Relaxed structures: R-3m RbNdSe2(0001) on Cmcm La3TaO7(110)

6 cells of RbNdSe2(0001) on 2 of La3TaO7(110), with [1-100] along [001]; the film is strained by +3.4% and +3.0% in the plane and −2.8% along its normal. The learned potential PET-MAD placed the film on the substrate, for up to three pairs of terminations. DFT then relaxed up to 6 Å on each side of the interface, with the rest of the substrate held and the rest of the film rigid, and the same atoms of each slab alone.

The interface (36 La, 18 Nd, 84 O, 18 Rb, 36 Se and 12 Ta atoms), relaxed in r2SCAN+rVV10:
204
Lattice="0 7.7489 0 -13.4709 0 0 0 0 56" pbc="T T F"
La -12.542 7.46 7.172
La -5.806 7.46 7.172
O -7.102 5.897 7.46
O -0.366 5.897 7.46
O -7.123 1.553 7.662
O -0.387 1.553 7.662
La -9.271 2.221 7.705
La -2.535 2.221 7.705
O -10.286 0.122 7.972
O -3.55 0.122 7.972
O -10.578 4.067 8.041
O -3.842 4.067 8.041
La -7.648 5.717 9.645
La -0.913 5.717 9.645
O -12.449 7.399 9.592
O -5.714 7.399 9.592
O -10.97 1.979 9.713
O -4.234 1.979 9.713
O -8.654 3.411 9.765
O -1.919 3.411 9.765
Ta -10.69 3.961 9.935
Ta -3.955 3.961 9.935
Ta -10.513 0.047 9.973
Ta -3.777 0.047 9.973
La -6.746 1.91 10.053
La -0.011 1.91 10.053
O -8.613 0.313 10.242
O -1.878 0.313 10.242
O -12.562 4.203 10.171
O -5.826 4.203 10.171
O -10.191 5.848 10.265
O -3.456 5.848 10.265
O -10.864 0.252 11.891
O -4.128 0.252 11.891
O -10.579 3.675 11.944
O -3.843 3.675 11.944
O -7.368 5.85 12.043
O -0.632 5.85 12.043
O -7.106 1.937 12.39
O -0.371 1.937 12.39
La -11.779 5.812 12.585
La -5.043 5.812 12.585
La -8.416 0 13.041
La -1.681 0 13.041
La -8.416 3.875 13.041
La -1.681 3.875 13.041
La -11.789 1.937 13.497
La -5.054 1.937 13.497
O -9.726 5.812 13.692
O -2.991 5.812 13.692
O -9.511 1.937 14.011
O -2.776 1.937 14.011
O -12.675 4.141 14.226
O -5.939 4.141 14.226
O -12.675 7.482 14.226
O -5.939 7.482 14.226
O -13.321 1.937 15.758
O -6.585 1.937 15.758
O -8.247 4.141 15.781
O -1.511 4.141 15.781
O -8.247 7.482 15.781
O -1.511 7.482 15.781
La -10.105 5.812 15.996
La -3.369 5.812 15.996
Ta -13.048 0 16.163
Ta -6.312 0 16.163
Ta -13.048 3.875 16.163
Ta -6.312 3.875 16.163
La -9.255 1.937 16.329
La -2.52 1.937 16.329
O -11.113 0.267 16.543
O -4.378 0.267 16.543
O -11.113 3.608 16.543
O -4.378 3.608 16.543
O -12.775 5.812 16.567
O -6.039 5.812 16.567
O -13.421 0.267 18.099
O -6.685 0.267 18.099
O -13.421 3.608 18.099
O -6.685 3.608 18.099
O -9.849 5.812 18.314
O -3.113 5.812 18.314
O -9.633 1.937 18.633
O -2.898 1.937 18.633
La -7.571 5.812 18.828
La -0.835 5.812 18.828
La -10.944 0 19.284
La -4.208 0 19.284
La -10.944 3.875 19.284
La -4.208 3.875 19.284
La -7.581 1.937 19.74
La -0.846 1.937 19.74
O -12.293 5.756 20.008
O -5.558 5.779 20.036
O -11.981 1.964 20.261
O -5.262 2.033 20.342
O -2.03 4.015 20.385
O -8.689 4.118 20.431
O -8.554 7.528 20.358
O -1.847 7.539 20.392
O -10.784 7.501 21.835
O -4.085 7.589 21.878
O -9.158 1.988 22.093
O -2.442 1.931 22.23
O -0.015 3.535 22.21
Ta -1.907 3.831 22.327
La -12.565 5.892 22.305
Ta -8.811 7.737 22.315
O -6.777 3.641 22.414
Ta -8.691 3.867 22.355
O -1.512 5.765 22.405
La -5.801 5.986 22.361
Ta -2.138 7.642 22.401
O -6.943 0.463 22.558
La -11.741 1.909 22.634
O -10.615 4.314 22.626
O -0.251 0.361 22.701
La -5 2.043 22.656
O -3.847 4.327 22.665
O -8.357 5.851 22.651
O -9.504 7.733 24.136
O -2.733 7.277 24.218
O -1.727 3.762 24.379
O -8.639 3.807 24.451
O -12.294 5.628 24.795
La -10.048 5.653 24.751
O -5.678 5.84 24.765
O -12.037 2.322 24.914
La -3.511 5.043 24.994
O -5.002 3.067 25.05
Rb -0.355 0.189 25.615
La -13.303 3.803 25.688
La -6.741 4.137 25.733
Rb -4.791 0.537 25.977
Rb -9.6 1.713 25.975
Se -9.362 5.678 27.973
Se -4.87 5.657 28.147
Se -7.111 1.917 28.207
Se -2.575 1.879 28.219
Se -0.481 5.674 28.236
Se -11.786 1.92 28.331
Nd -7.15 7.012 29.643
Nd -4.847 3.13 29.73
Nd -9.425 3.168 29.741
Nd -11.672 7.028 29.653
Nd -2.655 7.036 29.725
Nd -0.465 3.134 29.869
Se -9.39 0.534 31.19
Se -4.933 0.531 31.243
Se -7.165 4.467 31.237
Se -0.417 0.501 31.318
Se -11.611 4.496 31.292
Se -2.703 4.463 31.349
Rb -11.648 1.849 33.584
Rb -7.157 1.849 33.584
Rb -2.667 1.849 33.584
Rb -9.403 5.724 33.584
Rb -4.912 5.724 33.584
Rb -0.422 5.724 33.584
Se -9.402 3.141 35.892
Se -4.912 3.141 35.892
Se -0.421 3.141 35.892
Se -11.647 7.016 35.892
Se -7.157 7.016 35.892
Se -2.667 7.016 35.892
Nd -9.402 0.557 37.434
Nd -4.912 0.557 37.434
Nd -0.421 0.557 37.434
Nd -11.647 4.432 37.434
Nd -7.157 4.432 37.434
Nd -2.667 4.432 37.434
Se -11.648 1.847 38.977
Se -7.157 1.847 38.977
Se -2.667 1.847 38.977
Se -9.403 5.722 38.977
Se -4.912 5.722 38.977
Se -0.422 5.722 38.977
Rb -9.403 3.141 41.286
Rb -4.912 3.141 41.286
Rb -0.422 3.141 41.286
Rb -11.648 7.015 41.286
Rb -7.157 7.015 41.286
Rb -2.667 7.015 41.286
Se -9.402 0.558 43.594
Se -4.912 0.558 43.594
Se -0.421 0.558 43.594
Se -11.647 4.433 43.594
Se -7.157 4.433 43.594
Se -2.667 4.433 43.594
Nd -11.651 1.874 45.164
Nd -7.161 1.874 45.164
Nd -2.671 1.874 45.164
Nd -9.405 5.694 45.209
Nd -4.914 5.694 45.209
Nd -0.424 5.694 45.209
Se -9.404 3.132 46.748
Se -4.914 3.132 46.748
Se -0.423 3.132 46.748
Se -11.65 7.025 46.791
Se -7.16 7.025 46.791
Se -2.67 7.025 46.791
Rb -9.405 0.581 48.775
Rb -4.915 0.581 48.775
Rb -0.425 0.581 48.775

The strained slab of R-3m RbNdSe2(0001) alone (18 Nd, 18 Rb and 36 Se atoms), relaxed in r2SCAN+rVV10:
72
Lattice="0 7.7489 0 -13.4709 0 0 0 0 35.84" pbc="T T F"
Rb -9.391 0.536 6.68
Rb -4.901 0.536 6.68
Rb -0.412 0.536 6.68
Se -11.637 1.839 8.628
Se -7.147 1.84 8.628
Se -2.657 1.84 8.629
Se -9.392 5.747 8.678
Se -4.902 5.747 8.678
Se -0.412 5.747 8.678
Nd -9.392 3.181 10.166
Nd -4.902 3.181 10.167
Nd -0.411 3.181 10.166
Nd -11.637 6.994 10.232
Nd -7.147 6.994 10.232
Nd -2.656 6.994 10.232
Se -9.392 0.59 11.748
Se -4.902 0.59 11.749
Se -0.412 0.59 11.749
Se -11.637 4.412 11.743
Se -7.147 4.412 11.743
Se -2.657 4.412 11.743
Rb -11.638 1.85 14.063
Rb -7.148 1.85 14.063
Rb -2.658 1.85 14.063
Rb -9.393 5.725 14.063
Rb -4.903 5.725 14.063
Rb -0.412 5.725 14.063
Se -9.392 3.143 16.371
Se -4.902 3.143 16.371
Se -0.412 3.143 16.371
Se -11.638 7.017 16.371
Se -7.147 7.017 16.371
Se -2.657 7.017 16.371
Nd -9.392 0.558 17.913
Nd -4.902 0.558 17.913
Nd -0.412 0.558 17.913
Nd -11.637 4.433 17.913
Nd -7.147 4.433 17.913
Nd -2.657 4.433 17.913
Se -11.638 1.848 19.455
Se -7.148 1.848 19.455
Se -2.658 1.848 19.455
Se -9.393 5.723 19.455
Se -4.903 5.723 19.455
Se -0.412 5.723 19.455
Rb -9.393 3.142 21.764
Rb -4.903 3.142 21.764
Rb -0.412 3.142 21.764
Rb -11.638 7.016 21.764
Rb -7.148 7.016 21.764
Rb -2.658 7.016 21.764
Se -9.392 0.559 24.073
Se -4.902 0.559 24.073
Se -0.412 0.559 24.073
Se -11.638 4.434 24.073
Se -7.147 4.434 24.073
Se -2.657 4.434 24.073
Nd -11.641 1.875 25.643
Nd -7.151 1.875 25.643
Nd -2.661 1.875 25.643
Nd -9.395 5.695 25.688
Nd -4.905 5.695 25.688
Nd -0.414 5.695 25.688
Se -9.394 3.133 27.226
Se -4.904 3.133 27.226
Se -0.414 3.133 27.226
Se -11.64 7.026 27.27
Se -7.15 7.026 27.27
Se -2.66 7.026 27.27
Rb -9.396 0.583 29.253
Rb -4.905 0.583 29.253
Rb -0.415 0.583 29.253

The interface (36 La, 18 Nd, 84 O, 18 Rb, 36 Se and 12 Ta atoms), relaxed in r2SCAN+rVV10:
204
Lattice="0 7.7489 0 -13.4709 0 0 0 0 56" pbc="T T F"
O -11.168 1.428 6.72
O -4.432 1.428 6.72
La -12.294 0.002 7.728
La -5.559 0.002 7.728
La -9.464 2.03 7.98
La -2.728 2.03 7.98
O -7.25 1.352 8.361
O -0.514 1.352 8.361
O -10.121 7.594 8.763
O -3.386 7.594 8.763
O -9.819 4.165 8.871
O -3.084 4.165 8.871
O -10.868 1.977 10.194
O -4.133 1.977 10.194
O -12.438 7.422 10.225
O -5.702 7.422 10.225
O -12.45 4.251 10.389
O -5.714 4.251 10.389
La -7.663 5.769 10.414
La -0.927 5.769 10.414
Ta -10.549 3.9 10.62
Ta -3.813 3.9 10.62
Ta -10.497 0.011 10.669
Ta -3.762 0.011 10.669
La -6.824 1.972 10.679
La -0.088 1.972 10.679
O -8.585 0.261 11.066
O -1.85 0.261 11.066
O -8.544 3.628 11.128
O -1.809 3.628 11.128
O -10.226 5.852 11.065
O -3.49 5.852 11.065
O -10.893 0.291 12.571
O -4.158 0.291 12.571
O -10.804 3.633 12.594
O -4.069 3.633 12.594
O -7.34 5.842 12.62
O -0.605 5.842 12.62
O -7.106 1.937 13.034
O -0.371 1.937 13.034
La -11.779 5.812 13.229
La -5.043 5.812 13.229
La -8.416 0 13.685
La -1.681 0 13.685
La -8.416 3.875 13.685
La -1.681 3.875 13.685
La -11.789 1.937 14.141
La -5.054 1.937 14.141
O -9.726 5.812 14.336
O -2.991 5.812 14.336
O -9.511 1.937 14.655
O -2.776 1.937 14.655
O -12.675 4.141 14.87
O -5.939 4.141 14.87
O -12.675 7.482 14.87
O -5.939 7.482 14.87
O -13.321 1.937 16.402
O -6.585 1.937 16.402
O -8.247 4.141 16.426
O -1.511 4.141 16.426
O -8.247 7.482 16.426
O -1.511 7.482 16.426
La -10.105 5.812 16.64
La -3.369 5.812 16.64
Ta -13.048 0 16.807
Ta -6.312 0 16.807
Ta -13.048 3.875 16.807
Ta -6.312 3.875 16.807
La -9.255 1.937 16.973
La -2.52 1.937 16.973
O -11.113 0.267 17.188
O -4.378 0.267 17.188
O -11.113 3.608 17.188
O -4.378 3.608 17.188
O -12.775 5.812 17.212
O -6.039 5.812 17.212
O -13.421 0.267 18.743
O -6.685 0.267 18.743
O -13.421 3.608 18.743
O -6.685 3.608 18.743
O -9.849 5.812 18.958
O -3.113 5.812 18.958
O -9.633 1.937 19.277
O -2.898 1.937 19.277
La -7.571 5.812 19.472
La -0.835 5.812 19.472
La -10.944 0 19.928
La -4.208 0 19.928
La -10.944 3.875 19.928
La -4.208 3.875 19.928
La -7.581 1.937 20.384
La -0.846 1.937 20.384
O -12.274 5.735 20.594
O -5.54 5.812 20.616
O -12 1.991 20.974
O -5.312 1.959 20.99
O -1.79 4.099 21.046
O -8.524 7.505 21.043
O -1.815 7.522 21.017
O -8.293 4.186 21.241
O -10.818 7.505 22.322
O -4.072 7.526 22.515
O -4.06 4.101 22.574
O -2.418 1.941 22.686
O -9.077 1.973 22.683
O -10.693 4.104 22.7
La -12.557 5.808 22.892
Ta -2.141 3.89 22.991
La -5.791 5.847 22.956
Ta -8.859 7.701 22.97
Ta -2.087 7.714 23.008
Ta -8.779 3.86 23.129
La -11.669 1.858 23.175
La -5.013 1.913 23.176
O -1.657 5.802 23.244
O -6.984 0.382 23.344
O -0.168 0.355 23.265
O -0.187 3.504 23.376
O -8.463 5.868 23.499
O -6.843 3.561 23.658
O -9.871 0.228 24.639
O -2.668 0.071 24.84
O -2.526 3.791 24.94
O -9.087 3.872 25.096
O -12.143 5.413 25.162
O -5.346 5.628 25.247
La -10.069 5.953 25.819
La -0.24 3.911 25.862
Rb -13.36 0.136 26.181
La -6.946 4.444 26.214
La -3.223 5.903 26.154
Rb -7.97 1.087 26.302
Rb -3.638 1.719 26.624
O -1.102 5.613 26.608
O -8.14 6.056 27.146
Se -10.844 7.552 28.468
Se -5.82 0.024 28.587
Se -4.13 3.998 28.627
Se -8.409 3.347 28.684
Se -12.898 3.486 28.728
Se -1.85 7.697 28.793
Nd -8.329 6.231 29.51
Nd -12.935 6.185 30.108
Nd -10.645 2.294 30.247
Nd -6.193 2.408 30.325
Nd -1.667 2.402 30.325
Nd -3.99 6.388 30.371
Se -10.647 4.97 31.536
Se -8.411 0.939 31.634
Se -12.936 1.023 31.75
Se -6.287 5.058 31.666
Se -1.687 5.004 31.756
Se -3.931 1.213 31.886
Rb -12.924 3.701 34.036
Rb -8.434 3.701 34.036
Rb -3.944 3.701 34.036
Rb -10.679 7.576 34.036
Rb -6.189 7.576 34.036
Rb -1.699 7.576 34.036
Se -10.679 2.409 36.345
Se -6.189 2.409 36.345
Se -1.698 2.409 36.345
Se -12.924 6.284 36.345
Se -8.434 6.284 36.345
Se -3.943 6.284 36.345
Nd -12.924 1.119 37.886
Nd -8.434 1.119 37.886
Nd -3.943 1.119 37.886
Nd -10.679 4.993 37.886
Nd -6.188 4.993 37.886
Nd -1.698 4.993 37.886
Se -12.924 3.704 39.429
Se -8.434 3.704 39.429
Se -3.944 3.704 39.429
Se -10.679 7.578 39.429
Se -6.189 7.578 39.429
Se -1.699 7.578 39.429
Rb -10.679 2.41 41.738
Rb -6.189 2.41 41.738
Rb -1.699 2.41 41.738
Rb -12.924 6.285 41.738
Rb -8.434 6.285 41.738
Rb -3.944 6.285 41.738
Se -12.924 1.118 44.047
Se -8.434 1.118 44.047
Se -3.943 1.118 44.047
Se -10.679 4.992 44.047
Se -6.189 4.992 44.047
Se -1.698 4.992 44.047
Nd -10.683 7.551 45.617
Nd -6.192 7.551 45.617
Nd -1.702 7.551 45.617
Nd -12.926 3.731 45.661
Nd -8.436 3.731 45.661
Nd -3.946 3.731 45.661
Se -10.682 2.401 47.243
Se -6.191 2.401 47.243
Se -1.701 2.401 47.243
Se -12.926 6.293 47.2
Se -8.436 6.293 47.2
Se -3.945 6.293 47.2
Rb -12.927 1.095 49.227
Rb -8.437 1.095 49.227
Rb -3.947 1.095 49.227

The interface (36 La, 18 Nd, 84 O, 18 Rb, 36 Se and 12 Ta atoms), relaxed in r2SCAN+rVV10:
204
Lattice="0 7.7489 0 -13.4709 0 0 0 0 56" pbc="T T F"
O -11.256 6.614 6.554
O -4.521 6.614 6.554
La -9.476 5.746 7.482
La -2.741 5.746 7.482
La -12.337 7.738 7.967
La -5.601 7.738 7.967
O -7.397 6.452 8.194
O -0.661 6.452 8.194
O -10.229 7.333 9.011
O -3.493 7.333 9.011
O -9.849 4.261 9.108
O -3.114 4.261 9.108
O -11 1.951 10.508
O -4.265 1.951 10.508
O -12.527 7.537 10.48
O -5.792 7.537 10.48
La -7.606 5.791 10.598
La -0.87 5.791 10.598
O -12.48 4.189 10.655
O -5.745 4.189 10.655
Ta -10.531 0.029 10.905
Ta -3.796 0.029 10.905
Ta -10.561 3.84 10.864
Ta -3.826 3.84 10.864
La -6.874 2.006 11.039
La -0.139 2.006 11.039
O -8.619 0.316 11.241
O -1.884 0.316 11.241
O -10.322 5.845 11.332
O -3.586 5.845 11.332
O -8.582 3.607 11.382
O -1.847 3.607 11.382
O -10.881 0.274 12.825
O -4.146 0.274 12.825
O -10.819 3.614 12.839
O -4.083 3.614 12.839
O -7.341 5.863 12.906
O -0.605 5.863 12.906
O -7.106 1.937 13.283
O -0.371 1.937 13.283
La -11.779 5.812 13.478
La -5.043 5.812 13.478
La -8.416 0 13.934
La -1.681 0 13.934
La -8.416 3.875 13.934
La -1.681 3.875 13.934
La -11.789 1.937 14.39
La -5.054 1.937 14.39
O -9.726 5.812 14.585
O -2.991 5.812 14.585
O -9.511 1.937 14.904
O -2.776 1.937 14.904
O -12.675 4.141 15.12
O -5.939 4.141 15.12
O -12.675 7.482 15.12
O -5.939 7.482 15.12
O -13.321 1.937 16.651
O -6.585 1.937 16.651
O -8.247 4.141 16.675
O -1.511 4.141 16.675
O -8.247 7.482 16.675
O -1.511 7.482 16.675
La -10.105 5.812 16.89
La -3.369 5.812 16.89
Ta -13.048 0 17.056
Ta -6.312 0 17.056
Ta -13.048 3.875 17.056
Ta -6.312 3.875 17.056
La -9.255 1.937 17.222
La -2.52 1.937 17.222
O -11.113 0.267 17.437
O -4.378 0.267 17.437
O -11.113 3.608 17.437
O -4.378 3.608 17.437
O -12.775 5.812 17.461
O -6.039 5.812 17.461
O -13.421 0.267 18.992
O -6.685 0.267 18.992
O -13.421 3.608 18.992
O -6.685 3.608 18.992
O -9.849 5.812 19.207
O -3.113 5.812 19.207
O -9.633 1.937 19.527
O -2.898 1.937 19.527
La -7.571 5.812 19.721
La -0.835 5.812 19.721
La -10.944 0 20.177
La -4.208 0 20.177
La -10.944 3.875 20.177
La -4.208 3.875 20.177
La -7.581 1.937 20.634
La -0.846 1.937 20.634
O -12.306 5.746 20.929
O -5.534 5.824 20.892
O -12.012 2.002 21.118
O -5.285 1.966 21.168
O -1.8 4.126 21.32
O -8.531 7.514 21.294
O -1.847 7.478 21.264
O -8.152 4.251 21.536
O -10.786 7.473 22.639
O -2.349 1.933 22.847
O -8.997 2.039 22.802
O -10.667 4.167 22.945
O -4.04 7.432 22.894
O -4.032 4.187 22.951
La -12.45 5.819 23.117
La -5.894 5.838 23.081
Ta -2.119 3.878 23.242
Ta -8.852 0.021 23.277
Ta -2.062 7.685 23.256
O -0.111 0.24 23.397
La -11.673 1.866 23.437
Ta -8.755 3.917 23.401
O -6.928 0.308 23.517
La -4.988 1.894 23.492
O -0.14 3.626 23.623
O -1.667 5.785 23.676
O -8.49 5.897 23.751
O -6.792 3.695 23.988
O -9.721 0.606 24.905
O -2.477 0.282 25.111
O -2.468 3.441 25.201
O -9.086 3.548 25.316
O -12.205 2.142 25.689
O -5.195 1.847 25.806
La -0.339 3.573 26.138
Rb -3.758 5.788 26.195
Rb -13.397 7.447 26.353
La -6.931 2.963 26.509
Rb -8.49 6.583 26.615
La -3.178 1.633 26.84
La -10.262 2.2 26.821
O -8.223 1.485 27.582
O -0.933 2.011 27.576
Se -11.007 0.036 28.799
Se -4.27 3.72 28.805
Se -12.822 4.399 28.779
Se -5.939 7.538 28.767
Se -8.602 4.226 28.89
Se -2.183 7.386 28.882
Nd -13.419 1.551 29.689
Nd -8.451 1.335 29.931
Nd -6.32 5.212 30.463
Nd -4.201 1.175 30.593
Nd -1.779 5.173 30.553
Nd -10.792 5.301 30.616
Se -10.84 2.61 31.674
Se -1.829 2.515 31.801
Se -6.398 2.561 31.89
Se -13.146 6.546 31.943
Se -8.487 6.653 31.886
Se -4.071 6.375 32.082
Rb -10.827 0.007 34.216
Rb -6.337 0.007 34.216
Rb -1.847 0.007 34.216
Rb -13.073 3.882 34.216
Rb -8.582 3.882 34.216
Rb -4.092 3.882 34.216
Se -13.072 1.3 36.524
Se -8.582 1.3 36.524
Se -4.091 1.3 36.524
Se -10.827 5.174 36.524
Se -6.337 5.174 36.524
Se -1.846 5.174 36.524
Nd -10.827 2.59 38.066
Nd -6.336 2.59 38.066
Nd -1.846 2.59 38.066
Nd -13.072 6.464 38.066
Nd -8.582 6.464 38.066
Nd -4.091 6.464 38.066
Se -10.827 0.005 39.608
Se -6.337 0.005 39.608
Se -1.847 0.005 39.608
Se -13.073 3.88 39.608
Se -8.582 3.88 39.608
Se -4.092 3.88 39.608
Rb -13.073 1.299 41.917
Rb -8.582 1.299 41.917
Rb -4.092 1.299 41.917
Rb -10.827 5.173 41.917
Rb -6.337 5.173 41.917
Rb -1.847 5.173 41.917
Se -10.827 2.591 44.226
Se -6.337 2.591 44.226
Se -1.846 2.591 44.226
Se -13.072 6.465 44.226
Se -8.582 6.465 44.226
Se -4.091 6.465 44.226
Nd -10.831 0.032 45.796
Nd -6.34 0.032 45.796
Nd -1.85 0.032 45.796
Nd -13.075 3.852 45.841
Nd -8.584 3.852 45.841
Nd -4.094 3.852 45.841
Se -13.074 1.29 47.379
Se -8.584 1.29 47.379
Se -4.093 1.29 47.379
Se -10.83 5.183 47.422
Se -6.339 5.183 47.422
Se -1.849 5.183 47.422
Rb -13.075 6.489 49.406
Rb -8.585 6.489 49.406
Rb -4.095 6.489 49.406
